Relaxed structures: GaSb/AlSb on GaAs0.1Sb0.9(110)

Each layer is strained to the substrate's lattice, and an alloy is one quasirandom cell.

Bulk GaSb, strained in its (110) plane (GaSb), relaxed in r2SCAN+rVV10:
{"group": "Imm2", "cell": {"a": 4.287, "b": 4.339, "c": 6.063}, "sites": [["Ga", "2a", 0, 0, 0.0009], ["Sb", "2b", 0, 0.5, 0.2491]]}

Bulk AlSb, strained in its (110) plane (AlSb), relaxed in r2SCAN+rVV10:
{"group": "Imm2", "cell": {"a": 4.287, "b": 4.407, "c": 6.063}, "sites": [["Al", "2a", 0, 0, 0.0023], ["Sb", "2b", 0, 0.5, 0.2477]]}

A superlattice of the two layers (8 Al, 8 Ga and 16 Sb atoms), relaxed in r2SCAN:
32
Lattice="4.2872 0 0 0 6.063 0 0 0 34.9829" pbc="T T T"
Ga 0 0.012 1.083
Sb 2.144 4.549 1.082
Sb 0 1.52 3.249
Ga 2.144 3.045 3.251
Ga 0 0.013 5.419
Sb 2.144 4.549 5.421
Sb 0 1.516 7.59
Ga 2.144 3.043 7.59
Ga 0 0.011 9.761
Sb 2.144 4.546 9.762
Sb 0 1.515 11.932
Ga 2.144 3.042 11.933
Ga 0 0.011 14.102
Sb 2.144 4.548 14.105
Sb 0 1.515 16.273
Ga 2.144 3.041 16.272
Al 0 0.007 18.462
Sb 2.144 4.527 18.46
Sb 0 1.495 20.666
Al 2.144 3.038 20.663
Al 0 0.007 22.868
Sb 2.144 4.528 22.867
Sb 0 1.497 25.07
Al 2.144 3.039 25.069
Al 0 0.008 27.271
Sb 2.144 4.529 27.271
Sb 0 1.497 29.474
Al 2.144 3.039 29.472
Al 0 0.007 31.676
Sb 2.144 4.527 31.673
Sb 0 1.498 33.879
Al 2.144 3.04 33.877
